Relaxed structures from a DFT study of one CO2 molecule in hydrogenated amorphous carbon (a-C:H) with 36% H (modelled as C96H54)

They can include metastable forms, forms that only their symmetry keeps from distorting, and reference structures, such as a clean host or a free molecule. Many lattices were held, and may come from another functional. Learned potentials proposed many of the starting structures, and made any amorphous part.

A cell of the film with one added CO2 (97 C, 54 H and 2 O atoms), relaxed in r2SCAN+rVV10:
153
Lattice="10.2548 -0.0977 -0.2893 -0.0942 10.4037 0.2877 -0.2813 0.2827 10.4784" pbc="T T T"
H 2.836 4.501 0.048
C 7.528 5.353 -0.027
C 7.936 1.741 0.389
C 5.551 1.972 0.395
C 8.157 3.058 0.375
H 2.362 8.968 0.442
C 4.866 5.112 0.513
H 1.866 6.604 0.553
C 6.393 10.154 0.553
H 4.328 9.367 0.664
H 10.13 0.441 0.795
C 3.106 1.217 0.807
H 0.878 4.449 0.944
C 4.549 1.003 1.104
H 4.531 5.961 1.107
C 5.032 9.965 1.248
H 7.379 7.699 1.338
H 8.121 9.333 1.329
C 7.742 5.132 1.45
C 0.524 3.658 1.598
C 4.871 4.017 1.589
C 8.25 0.942 1.654
C 2.506 2.04 1.67
C 8.191 3.719 1.719
H 4.973 7.299 1.699
C 7.412 10.066 1.671
C 9.742 0.515 1.822
C 1.146 2.491 1.824
C 5.734 2.772 1.769
H 9.508 8.802 1.817
H 1.336 8.707 2.025
C 9.641 3.756 2.293
C 3.768 3.936 2.352
H 3.005 4.711 2.399
C 7.082 7.406 2.35
C 4.752 1.746 2.457
C 7.417 5.934 2.477
C 5.546 7.691 2.544
C 7.064 2.963 2.593
C 5.343 9.23 2.6
C 9.836 9.443 2.64
H 3.018 7.618 2.675
C 0.379 1.653 2.816
C 3.459 2.532 2.796
H 9.77 4.74 2.751
H 1.656 10.144 2.907
C 7.681 1.605 2.991
C 1.079 9.211 2.961
C 6.759 9.669 2.961
C 9.974 2.655 3.32
C 7.568 8.454 3.44
H 3.425 9.905 3.409
H 1.06 1.125 3.484
C 6.699 0.511 3.635
C 5.118 0.832 3.622
C 2.827 7.751 3.742
C 4.465 9.822 3.705
C 7.148 5.306 3.83
C 5.158 6.937 3.791
C 9.015 8.841 3.82
H 1.293 4.17 3.868
H 9.526 7.875 3.945
C 8.76 2.084 3.994
C 6.917 3.74 3.961
C 1.72 8.441 4.064
C 3.102 2.261 4.258
C 5.82 5.867 4.252
H 7.156 8.037 4.358
H 9.131 1.228 4.539
C 0.838 3.436 4.54
C 4.048 7.493 4.616
C 8.361 5.503 4.728
C 5.645 3.658 4.784
H 8.834 6.473 4.833
C 4.277 1.473 4.887
C 8.086 3.145 4.87
C 2.014 2.574 5.01
C 4.618 8.968 4.975
C 8.961 4.36 5.081
C 5.136 4.886 5.061
C 9.183 9.5 5.247
C 6.814 10.237 5.258
C 5.321 2.408 5.473
C 1.321 8.577 5.501
C 5.991 9.205 5.548
C 0.159 4.268 5.679
H 0.936 7.562 5.722
C 3.619 0.455 5.798
H 0.667 5.235 5.777
C 3.678 6.649 5.834
C 4.093 5.364 5.926
C 0.155 9.398 6.065
C 8.043 10.202 6.136
C 3.854 9.425 6.193
H 9.591 1.413 6.29
C 6.265 1.987 6.32
C 7.677 2.487 6.293
C 1.929 2.036 6.444
C 8.558 1.185 6.534
C 2.513 8.722 6.521
C 2.546 0.688 6.551
H 0.289 3.761 6.635
H 3.728 4.725 6.732
H 0.892 2.006 6.766
H 6.099 1.103 6.92
C 6.158 8.671 6.931
C 2.859 7.281 6.961
H 6.175 7.57 6.977
H 2.435 2.752 7.118
H 1.935 6.706 7.113
H 8.748 7.571 7.103
C 7.518 9.308 7.363
C 8.009 3.398 7.465
C 4.809 9.274 7.484
C 0.497 9.553 7.477
H 8.557 1.03 7.615
H 9.063 3.647 7.552
C 1.979 9.773 7.555
H 5.046 10.294 7.797
C 8.605 8.355 7.868
H 4.576 6.693 8.097
H 7.3 10.007 8.179
C 3.658 7.238 8.3
H 6.152 3.61 8.42
C 7.222 3.819 8.463
C -0.288 9.069 8.457
C 4.009 8.673 8.634
H 8.237 7.851 8.769
C 2.69 9.494 8.895
O 0.879 3.976 9.013
H 6.352 1.536 9.123
H 5.629 5.551 9.11
C 0.614 2.85 9.182
H 3.657 4.566 9.164
O 0.354 1.717 9.288
H 3.002 10.461 9.306
H 8.861 4.591 9.526
C 2.958 6.596 9.47
H 4.609 8.684 9.55
C 7.805 4.358 9.749
C 0.26 9.028 9.853
C 3.384 5.241 9.989
C 1.797 8.791 9.962
H 4.815 2.916 10.127
C 5.775 5.901 10.135
H 7.81 6.501 10.083
H 5.647 6.989 10.083
C 6.407 1.446 10.21
C 2.083 7.331 10.164
H 6.306 9.665 10.276
H 2.326 1.082 10.419
H -0.24 8.23 10.42
H -0.001 9.964 10.365

A cell of the film with one added CO2 (97 C, 54 H and 2 O atoms), relaxed in r2SCAN+rVV10:
153
Lattice="10.2548 -0.0977 -0.2893 -0.0942 10.4037 0.2877 -0.2813 0.2827 10.4784" pbc="T T T"
C 7.528 5.343 -0.032
H 2.839 4.524 0.083
C 7.93 1.726 0.383
C 5.542 1.966 0.387
C 8.132 3.042 0.378
H 2.39 8.994 0.44
C 4.869 5.119 0.529
C 6.384 10.147 0.547
H 1.848 6.643 0.557
H 4.322 9.356 0.66
H 10.123 0.429 0.789
C 3.094 1.227 0.785
H 0.866 4.431 0.924
C 4.536 0.998 1.09
H 4.55 5.965 1.134
C 5.023 9.958 1.242
H 7.375 7.692 1.335
H 8.114 9.322 1.32
C 7.739 5.125 1.447
C 8.245 0.93 1.646
C 0.509 3.642 1.579
C 4.862 4.011 1.592
C 2.495 2.036 1.66
C 8.178 3.709 1.715
H 4.967 7.297 1.696
C 7.405 10.055 1.664
C 9.737 0.503 1.818
C 1.135 2.481 1.808
C 5.723 2.764 1.764
H 9.503 8.79 1.816
H 1.333 8.692 2.025
C 9.632 3.744 2.281
C 7.078 7.399 2.347
C 4.739 1.736 2.448
C 3.759 3.926 2.352
H 2.997 4.703 2.406
C 7.414 5.926 2.474
C 5.542 7.685 2.542
C 7.054 2.954 2.589
C 5.338 9.224 2.596
C 9.833 9.431 2.639
H 9.763 4.728 2.739
H 3.02 7.611 2.678
C 0.374 1.644 2.805
C 3.446 2.52 2.791
H 1.653 10.132 2.902
C 7.673 1.597 2.981
C 1.076 9.198 2.959
C 6.754 9.662 2.955
C 9.968 2.644 3.308
C 7.563 8.447 3.437
H 3.421 9.896 3.409
H 1.058 1.119 3.473
C 6.694 0.505 3.626
C 5.112 0.827 3.614
C 2.827 7.743 3.744
C 4.462 9.815 3.701
C 7.145 5.298 3.827
C 5.157 6.93 3.789
C 9.011 8.829 3.817
H 1.282 4.161 3.867
H 9.519 7.86 3.94
C 8.753 2.074 3.982
C 6.911 3.731 3.958
C 1.718 8.431 4.065
C 5.818 5.86 4.249
C 3.094 2.253 4.256
H 7.15 8.031 4.354
H 9.125 1.213 4.518
C 0.829 3.421 4.533
C 4.051 7.488 4.617
C 8.356 5.493 4.728
C 5.644 3.653 4.786
H 8.826 6.464 4.846
C 4.276 1.469 4.881
C 8.082 3.134 4.865
C 2.007 2.565 5.011
C 4.62 8.964 4.973
C 8.954 4.348 5.077
C 5.137 4.882 5.064
C 9.181 9.483 5.245
C 6.815 10.237 5.249
C 5.323 2.401 5.471
C 1.322 8.567 5.502
C 5.993 9.204 5.545
C 0.145 4.236 5.677
H 0.94 7.552 5.725
C 3.62 0.452 5.789
H 0.668 5.193 5.803
C 3.688 6.649 5.84
C 4.101 5.364 5.934
C 0.154 9.387 6.063
C 8.046 10.2 6.126
H 9.603 1.416 6.23
C 3.855 9.424 6.188
C 6.269 1.972 6.313
C 7.684 2.464 6.292
C 2.55 0.688 6.545
C 8.581 1.174 6.509
C 1.947 2.042 6.457
C 2.516 8.721 6.519
H 0.248 3.682 6.608
H 3.739 4.727 6.744
H 0.931 2.039 6.844
H 6.099 1.091 6.913
C 6.161 8.681 6.933
C 2.868 7.285 6.965
H 6.19 7.58 6.988
H 2.496 2.745 7.108
H 1.944 6.713 7.103
H 8.732 7.617 7.169
C 7.507 9.343 7.368
C 8.029 3.329 7.496
C 4.809 9.278 7.478
C 0.5 9.564 7.471
C 1.984 9.778 7.547
H 8.624 1.02 7.592
H 9.099 3.387 7.683
H 5.041 10.3 7.787
C 8.596 8.418 7.909
H 4.576 6.697 8.114
H 7.263 10.068 8.153
H 6.149 3.738 8.329
O -0.116 6.029 8.344
C 3.659 7.247 8.31
C 7.23 3.832 8.443
C -0.29 9.131 8.469
C 0.486 5.06 8.596
C 4.014 8.684 8.632
O 1.057 4.068 8.834
H 8.234 7.939 8.827
C 2.701 9.51 8.888
H 6.344 1.534 9.117
H 5.616 5.557 9.118
H 3.643 4.584 9.192
H 3.017 10.48 9.289
C 2.956 6.62 9.488
H 4.617 8.698 9.546
H 8.853 4.54 9.571
C 7.786 4.337 9.754
C 0.285 9.15 9.858
C 3.382 5.264 10.016
C 1.806 8.827 9.959
H 4.809 2.912 10.119
C 5.775 5.903 10.142
H 7.818 6.482 10.066
H 5.653 6.992 10.094
C 6.398 1.44 10.204
C 2.072 7.363 10.167
H 6.297 9.659 10.269
H 0.113 10.146 10.296
H 2.312 1.149 10.369
H -0.259 8.442 10.5

A cell of the film with one added CO2 (97 C, 54 H and 2 O atoms), relaxed in r2SCAN+rVV10:
153
Lattice="10.2548 -0.0977 -0.2893 -0.0942 10.4037 0.2877 -0.2813 0.2827 10.4784" pbc="T T T"
H 2.628 0.726 0.018
C 7.612 5.387 -0.05
C 8.006 1.768 0.366
C 5.625 2.004 0.381
C 8.216 3.086 0.352
H 2.458 9.022 0.412
C 4.952 5.168 0.491
H 1.879 6.676 0.518
C 6.462 10.184 0.536
H 4.397 9.4 0.647
H 10.197 0.478 0.78
C 3.162 1.214 0.826
H 0.918 4.427 0.859
C 4.616 1.032 1.088
H 4.637 6.012 1.101
C 5.102 9.996 1.232
H 7.442 7.73 1.316
H 8.19 9.364 1.314
C 7.808 5.162 1.428
C 8.317 0.973 1.636
C 0.581 3.663 1.553
C 4.953 4.058 1.556
C 2.573 2.068 1.667
C 5.811 2.805 1.749
C 8.251 3.748 1.693
H 5.035 7.338 1.682
C 7.479 10.096 1.655
C 9.807 0.546 1.807
C 1.211 2.509 1.812
H 9.587 8.83 1.8
H 1.436 8.811 2.004
C 9.702 3.782 2.251
C 3.847 3.98 2.31
C 7.146 7.436 2.329
C 4.826 1.785 2.436
H 3.08 4.753 2.35
C 7.481 5.963 2.455
C 5.613 7.723 2.527
C 7.135 2.993 2.574
H 3.101 7.67 2.649
C 5.412 9.261 2.583
C 9.905 9.475 2.625
H 9.84 4.771 2.697
C 0.438 1.685 2.805
C 3.541 2.586 2.767
C 6.826 9.699 2.944
C 7.749 1.634 2.976
C 1.15 9.258 2.961
H 1.716 10.198 2.973
C 10.032 2.698 3.29
C 7.633 8.482 3.418
H 3.492 9.932 3.386
H 1.106 1.158 3.486
C 6.766 0.54 3.62
C 5.182 0.864 3.601
C 2.897 7.778 3.716
C 4.532 9.851 3.684
H 1.344 4.242 3.822
C 7.213 5.335 3.808
C 5.225 6.966 3.773
C 9.078 8.866 3.796
C 6.984 3.77 3.941
H 9.588 7.899 3.913
C 8.827 2.12 3.98
C 1.781 8.45 4.04
C 3.176 2.306 4.218
C 5.885 5.894 4.231
H 7.222 8.064 4.336
H 9.2 1.267 4.533
C 0.901 3.493 4.482
C 4.114 7.517 4.597
C 8.428 5.534 4.702
C 5.71 3.682 4.756
H 8.902 6.505 4.804
C 4.334 1.502 4.858
C 2.054 2.597 4.923
C 8.151 3.178 4.857
C 5.202 4.91 5.036
C 4.684 8.998 4.956
C 9.026 4.393 5.062
C 9.24 9.504 5.233
C 6.879 10.263 5.244
C 5.383 2.432 5.446
C 1.381 8.557 5.477
C 6.056 9.23 5.53
C 0.225 4.299 5.653
H 1.02 7.534 5.692
C 3.664 0.48 5.761
H 0.733 5.264 5.763
C 3.75 6.67 5.819
H 0.722 1.388 5.88
C 4.162 5.384 5.905
C 0.204 9.358 6.05
C 8.104 10.222 6.129
C 1.691 1.822 6.157
C 3.919 9.451 6.176
C 6.321 2.029 6.307
C 7.737 2.519 6.282
H 9.636 1.46 6.394
C 2.544 0.671 6.458
C 8.595 1.209 6.545
C 2.577 8.726 6.495
H 0.343 3.774 6.602
H 3.798 4.735 6.704
H 6.151 1.158 6.923
C 2.933 7.299 6.948
C 6.217 8.693 6.914
H 1.45 2.474 6.992
H 6.227 7.592 6.959
H 2.014 6.717 7.105
H 8.797 7.577 7.175
C 7.57 9.331 7.355
C 8.098 3.405 7.465
C 4.872 9.309 7.461
C 0.552 9.535 7.452
C 2.028 9.774 7.509
H 8.528 1.055 7.626
H 9.169 3.544 7.616
H 5.114 10.331 7.764
C 8.656 8.396 7.901
H 4.64 6.734 8.109
H 7.332 10.037 8.157
C 3.722 7.285 8.293
H 6.224 3.72 8.357
C 7.302 3.87 8.434
O 3.336 2.543 8.541
C -0.236 9.122 8.458
C 4.071 8.723 8.613
H 8.287 7.938 8.826
C 2.257 2.843 8.878
C 2.751 9.543 8.854
H 6.41 1.57 9.105
H 3.768 4.699 9.131
H 5.712 5.598 9.083
O 1.165 3.146 9.169
H 3.062 10.52 9.24
H 8.947 4.592 9.516
C 3.009 6.669 9.466
H 4.665 8.743 9.532
C 7.881 4.386 9.729
C 0.342 9.201 9.844
C 1.858 8.866 9.932
C 3.458 5.323 9.974
H 4.91 2.957 10.117
C 5.861 5.949 10.107
H 7.904 6.531 10.065
H 5.741 7.038 10.054
C 2.107 7.399 10.133
C 6.474 1.475 10.192
H 0.18 10.219 10.234
H 6.374 9.693 10.26
H 2.636 4.835 10.503
H -0.198 8.528 10.524

A cell of the film with one added CO2 (97 C, 54 H and 2 O atoms), relaxed in r2SCAN+rVV10:
153
Lattice="10.2548 -0.0977 -0.2893 -0.0942 10.4037 0.2877 -0.2813 0.2827 10.4784" pbc="T T T"
C 7.535 5.302 0
H 2.764 4.588 0.154
C 7.94 1.713 0.424
C 5.551 1.96 0.405
C 8.185 3.024 0.44
H 2.376 8.963 0.436
H 1.807 6.625 0.529
C 4.83 5.107 0.559
C 6.387 10.135 0.575
H 4.324 9.351 0.667
H 10.105 0.423 0.814
C 3.096 1.213 0.793
H 0.855 4.393 0.923
C 4.538 0.992 1.101
H 4.506 5.951 1.166
H 8.108 9.312 1.348
C 5.022 9.954 1.254
H 7.392 7.674 1.354
C 7.746 5.103 1.482
C 0.508 3.617 1.599
C 4.835 3.994 1.608
C 8.236 0.917 1.682
C 2.487 2.005 1.675
H 4.971 7.306 1.68
C 7.4 10.043 1.693
C 9.723 0.491 1.845
C 1.129 2.452 1.829
C 5.718 2.759 1.785
C 8.188 3.693 1.769
H 9.472 8.785 1.824
H 1.281 8.645 2.015
C 9.644 3.733 2.318
C 3.728 3.895 2.357
H 2.959 4.665 2.405
C 7.073 7.386 2.361
C 4.736 1.726 2.463
C 7.402 5.91 2.498
C 5.539 7.689 2.533
C 7.051 2.944 2.621
H 3.006 7.639 2.65
C 5.331 9.222 2.605
C 9.812 9.419 2.647
C 0.371 1.624 2.835
C 3.434 2.494 2.807
H 9.788 4.718 2.77
H 1.628 10.112 2.835
C 1.05 9.184 2.938
C 7.667 1.586 3.011
C 6.745 9.65 2.977
C 9.974 2.631 3.337
H 3.414 9.902 3.416
H 1.054 1.092 3.499
C 7.548 8.43 3.457
C 6.689 0.495 3.645
C 5.108 0.815 3.626
C 2.82 7.777 3.717
C 4.455 9.813 3.708
C 5.13 6.932 3.762
C 8.996 8.811 3.828
H 1.305 4.124 3.857
C 7.109 5.281 3.85
H 9.506 7.842 3.947
C 8.754 2.068 4.006
C 6.903 3.721 3.993
C 1.706 8.447 4.048
C 5.744 5.824 4.2
C 3.089 2.235 4.276
H 7.132 8.013 4.374
H 9.119 1.207 4.545
C 0.839 3.416 4.549
C 4.036 7.507 4.59
C 8.325 5.492 4.748
C 5.596 3.617 4.755
C 4.269 1.447 4.899
C 8.09 3.131 4.889
C 4.961 4.824 4.887
H 8.777 6.472 4.864
C 2.006 2.557 5.035
C 4.612 8.962 4.976
C 8.954 4.358 5.083
C 9.162 9.463 5.251
C 6.806 10.233 5.266
C 5.336 2.369 5.463
C 1.303 8.566 5.484
C 3.803 5.293 5.628
C 5.976 9.209 5.56
C 0.165 4.292 5.659
H 0.656 5.273 5.689
C 3.575 6.626 5.74
H 0.923 7.545 5.685
C 3.597 0.434 5.796
C 0.137 9.369 6.062
C 8.04 10.181 6.137
H 9.625 1.371 6.239
C 3.832 9.408 6.189
C 6.295 1.961 6.312
C 7.721 2.452 6.31
H 3.258 4.602 6.258
C 8.599 1.147 6.519
C 1.94 2.037 6.481
C 2.489 8.704 6.507
C 2.526 0.671 6.552
H 0.334 3.837 6.637
H 6.111 1.094 6.929
H 0.921 2.057 6.863
C 2.815 7.252 6.926
C 6.132 8.698 6.949
O 6.484 5.707 7.026
H 6.145 7.613 7.002
H 2.508 2.722 7.136
H 1.887 6.69 7.101
H 8.713 7.574 7.178
C 5.679 4.903 7.296
C 7.494 9.326 7.38
C 8.134 3.332 7.493
H 9.155 3.702 7.468
C 4.779 9.28 7.488
C 0.48 9.537 7.469
C 1.96 9.758 7.545
H 8.637 0.995 7.601
O 4.872 4.149 7.689
H 4.983 10.305 7.807
C 8.579 8.383 7.916
H 4.551 6.689 8.098
C 9.946 9.007 8.181
H 7.277 10.051 8.175
C 3.621 7.217 8.277
H 6.421 3.217 8.648
C 7.415 3.619 8.577
C 3.979 8.655 8.622
H 8.217 7.913 8.838
C 2.675 9.487 8.884
H 6.354 1.473 9.149
H 5.586 5.587 9.191
H 3.528 4.519 9.268
H 3 10.455 9.282
C 2.912 6.596 9.465
H 4.578 8.647 9.54
H 8.953 4.573 9.65
C 7.894 4.301 9.816
C 0.264 9.157 9.859
C 3.318 5.254 10.045
C 1.778 8.813 9.952
H 4.828 2.906 10.131
H 7.802 6.454 10.095
C 2.025 7.345 10.136
C 6.409 1.421 10.236
C 5.767 5.884 10.208
H 5.679 6.978 10.194
H 6.3 9.649 10.294
H 0.108 10.168 10.269
H 2.322 1.134 10.373
H -0.284 8.474 10.523

A cell of the film with one added CO2 (97 C, 54 H and 2 O atoms), relaxed in r2SCAN+rVV10:
153
Lattice="10.7473 0.3536 -0.4012 0.3643 10.5451 0.0131 -0.4098 0.0125 10.3852" pbc="T T T"
C 9.973 5.803 -0.062
H 1.182 2.839 -0.004
C 3.369 7.902 0.182
C 0.417 7.99 0.197
C 9.77 10.338 0.171
H 3.515 2.202 0.304
H 5.825 2.444 0.317
C 6.388 5.492 0.26
C 7.705 5.808 0.251
C 8.068 8.325 0.376
H 1.206 4.96 0.462
H 10.525 1.609 0.567
H 3.817 3.91 0.625
H 2.603 6.011 0.755
C 10.291 8.074 0.754
C 6.655 8.745 0.786
C 5.449 6.578 0.888
C 9.706 1.033 1.018
H 8.822 1.688 0.983
C 8.264 6.935 1.043
C 9.252 9.117 0.991
C 9.779 6.723 1.129
H 3.242 8.227 1.221
H 6.684 9.721 1.29
H 4.636 6.082 1.427
C 6.189 7.617 1.783
H 4.197 1.353 2.192
C 7.511 7.109 2.303
C 8.882 9.337 2.433
C 9.999 0.802 2.52
C 10.306 6.292 2.477
H 1.627 1.866 2.583
H 3.538 3.717 2.716
H 0.367 5.211 2.817
H 4.871 9.078 2.783
H 7.42 6.192 2.896
H 9.822 1.772 3.001
C 5.526 8.232 3.028
H 5.834 2.838 3.138
C 9.337 10.388 3.138
C 1.762 0.96 3.187
H 10.589 3.864 3.221
C 8.031 8.246 3.166
C 0.711 0.127 3.319
C 4.374 1.253 3.27
H 5.097 0.439 3.396
H 4.438 5.824 3.374
H 8.042 3.796 3.473
H 7.778 2.013 3.56
H 4.914 7.526 3.596
C 3.951 3.686 3.732
C 9.997 6.713 3.736
C 4.996 2.557 3.789
C 6.731 8.669 3.841
H 1.213 9.769 3.933
C 3.047 0.916 4.008
C 4.655 4.973 4.007
H 1.863 3.358 4.115
C 10.079 3.932 4.172
C 9.054 7.771 4.161
C 8.734 3.917 4.298
C 7.684 1.378 4.425
C 8.647 10.73 4.416
H 3.484 10.45 4.452
C 2.781 3.342 4.714
C 10.689 6.157 4.908
C 5.568 5.036 4.977
C 6.818 9.209 5.05
C 2.934 1.902 5.229
H 6.147 5.944 5.157
C 5.455 2.473 5.255
H 2.261 5.299 5.273
C 9.196 8.51 5.289
H 0.805 1.519 5.358
C 10.65 4.637 5.382
C 6.751 1.659 5.528
C 8.205 9.655 5.49
O 3.119 7.966 5.604
C 8.35 4.2 5.671
H 5.958 9.407 5.688
H 6.371 0.685 5.778
C 2.48 4.375 5.818
H 0.438 8.84 5.776
C 5.74 3.875 5.901
C 1.677 1.526 6.019
C 10.557 8.486 5.955
C 4.271 1.836 6.064
C 0.299 6.708 6.233
H 4.465 0.77 6.25
C 9.47 4.569 6.342
H 10.097 10.8 6.315
H 1.776 0.515 6.441
C 7.171 3.786 6.517
C 1.21 3.966 6.574
C 3.341 8.616 6.551
H 3.668 5.846 6.734
C 7.377 2.263 6.886
C 3.458 4.806 6.959
C 8.212 10.089 7.034
C 1.501 2.513 7.128
H 5.274 6.646 7.13
C 4.762 4.03 7.156
H 7.393 5.743 7.248
C 8.868 1.83 7.326
C 9.542 10.862 7.26
C 4.24 2.578 7.436
C 0.777 6.288 7.479
H 8.3 9.111 7.52
O 3.581 9.29 7.476
C 9.833 2.718 7.659
C 7.16 4.756 7.675
C 9.623 4.247 7.815
C 1.167 4.917 7.795
C 7.069 10.751 7.816
C 6.474 1.538 7.923
C 0 8.426 7.863
C 2.809 2.458 7.979
C 5.701 4.809 8.207
C 5.35 6.308 8.172
C 10.38 9.89 8.161
C 0.537 2.108 8.295
C 2.607 4.829 8.311
H 2.772 1.436 8.393
C 0.572 7.23 8.427
H 6.435 10.073 8.369
H 0.742 1.062 8.556
C 5.144 2.003 8.571
C 8.308 4.427 8.638
H 6.216 6.846 8.567
H 4.697 1.057 8.91
C 0.215 4.399 8.896
H 8.121 3.417 9.026
C 4.172 6.648 9.004
C 2.522 3.436 9.077
C 3.004 6.009 9.127
H 5.781 8.697 9.062
C 0.995 3.145 9.347
C 5.734 4.292 9.668
H 7.801 8.289 9.674
C 10.576 9.819 9.69
H 6.708 3.837 9.774
C 8.409 5.31 9.843
C 4.947 2.98 9.854
C 0.718 6.883 9.854
H 2.641 8.732 9.908
H 8.565 10.644 9.86
C 5.26 8.752 10.018
H 4.646 9.659 9.989
C 0.12 5.392 10.088
C 3.463 3.15 10.231
C 2.191 6.659 10.24
C 4.378 7.534 10.187
H 0.711 10.078 10.35

A cell of the film with one added CO2 (97 C, 54 H and 2 O atoms), relaxed in r2SCAN+rVV10:
153
Lattice="10.7473 0.3536 -0.4012 0.3643 10.5451 0.0131 -0.4098 0.0125 10.3852" pbc="T T T"
C 9.973 5.812 -0.057
H 1.184 2.85 0.01
C 7.704 5.825 0.249
C 3.368 7.924 0.161
C 0.419 7.996 0.205
C 9.779 10.35 0.18
H 3.521 2.219 0.323
H 5.83 2.464 0.33
C 6.387 5.509 0.259
C 8.072 8.343 0.376
H 1.209 4.971 0.473
H 10.553 1.608 0.582
H 3.821 3.929 0.634
H 2.609 6.041 0.764
C 10.294 8.083 0.763
C 6.656 8.764 0.78
C 5.448 6.598 0.883
C 9.721 1.046 1.026
H 8.847 1.711 0.974
C 8.264 6.951 1.04
C 9.257 9.129 0.998
C 9.776 6.732 1.133
H 3.232 8.272 1.191
H 6.679 9.741 1.28
H 4.631 6.105 1.422
C 6.191 7.635 1.778
H 4.204 1.325 2.213
C 7.512 7.125 2.299
C 8.885 9.348 2.438
C 9.99 0.822 2.534
H 1.683 1.821 2.521
C 10.292 6.29 2.482
H 3.535 3.694 2.726
H 0.353 5.21 2.82
H 4.837 9.045 2.823
H 7.417 6.205 2.888
H 9.795 1.792 3.009
C 5.536 8.225 3.036
C 9.333 10.399 3.145
C 1.772 0.958 3.191
H 5.834 2.818 3.151
H 10.594 3.861 3.23
C 8.035 8.256 3.167
C 4.377 1.232 3.293
H 4.492 5.78 3.323
C 0.695 0.168 3.363
H 5.099 0.42 3.428
H 8.046 3.799 3.48
O 2.338 7.346 3.498
H 7.774 2.02 3.575
H 4.986 7.467 3.598
C 3.952 3.669 3.74
C 9.988 6.711 3.742
C 4.997 2.54 3.804
C 6.737 8.679 3.843
C 3.048 0.907 4.029
C 4.67 4.953 3.997
H 1.865 3.343 4.128
H 1.162 9.866 4.059
C 10.082 3.93 4.181
C 9.053 7.775 4.166
C 8.737 3.917 4.305
C 7.683 1.383 4.439
C 8.645 10.735 4.426
C 2.72 7.694 4.546
H 3.476 10.448 4.488
C 2.783 3.332 4.727
C 10.685 6.157 4.913
C 5.577 5.025 4.973
H 6.173 5.924 5.136
C 6.816 9.213 5.054
C 2.938 1.896 5.248
C 5.455 2.467 5.27
H 2.25 5.283 5.274
C 9.194 8.513 5.295
H 0.815 1.475 5.394
C 10.651 4.636 5.39
C 6.752 1.658 5.543
C 8.203 9.66 5.497
O 3.121 8.066 5.581
C 8.352 4.201 5.678
H 5.951 9.392 5.691
H 6.375 0.684 5.794
C 2.48 4.368 5.828
H 0.435 8.853 5.8
C 5.739 3.873 5.91
C 1.691 1.51 6.049
C 10.552 8.489 5.964
C 4.273 1.833 6.083
C 0.298 6.71 6.238
H 4.463 0.765 6.273
C 9.472 4.57 6.35
H 10.097 10.805 6.323
H 1.821 0.502 6.481
C 7.172 3.788 6.524
C 1.21 3.963 6.584
H 3.662 5.854 6.745
C 7.379 2.267 6.898
C 3.458 4.811 6.966
C 8.212 10.094 7.043
C 1.505 2.509 7.145
H 5.259 6.66 7.127
C 4.762 4.035 7.163
H 7.394 5.748 7.25
C 9.178 0.321 7.256
C 8.87 1.834 7.337
C 4.242 2.583 7.451
C 0.774 6.29 7.485
H 8.298 9.116 7.528
C 9.835 2.722 7.672
C 7.16 4.763 7.679
C 9.625 4.251 7.824
C 1.167 4.919 7.803
C 7.073 10.759 7.831
C 6.478 1.546 7.937
C -0.005 8.426 7.871
C 2.812 2.464 7.997
C 5.7 4.819 8.209
C 5.347 6.317 8.165
C 10.379 9.892 8.168
C 0.539 2.111 8.312
C 2.608 4.835 8.318
H 2.776 1.443 8.416
C 0.565 7.23 8.433
H 6.445 10.082 8.39
H 0.741 1.066 8.578
C 5.149 2.014 8.586
C 8.308 4.435 8.643
H 6.214 6.856 8.556
H 4.704 1.069 8.931
C 0.217 4.404 8.905
H 8.119 3.426 9.034
C 4.171 6.659 8.998
C 2.524 3.446 9.09
C 3.005 6.019 9.13
H 5.791 8.691 9.052
C 0.997 3.153 9.361
C 5.734 4.308 9.672
H 7.809 8.31 9.675
C 10.58 9.825 9.697
H 6.708 3.854 9.779
C 8.409 5.322 9.846
C 4.95 2.996 9.865
C 0.718 6.889 9.86
H 2.644 8.737 9.862
H 8.575 10.659 9.871
C 5.265 8.762 10.005
H 4.653 9.67 9.964
C 0.123 5.4 10.097
C 3.466 3.165 10.244
C 2.193 6.675 10.24
C 4.378 7.548 10.178
H 0.718 10.081 10.352
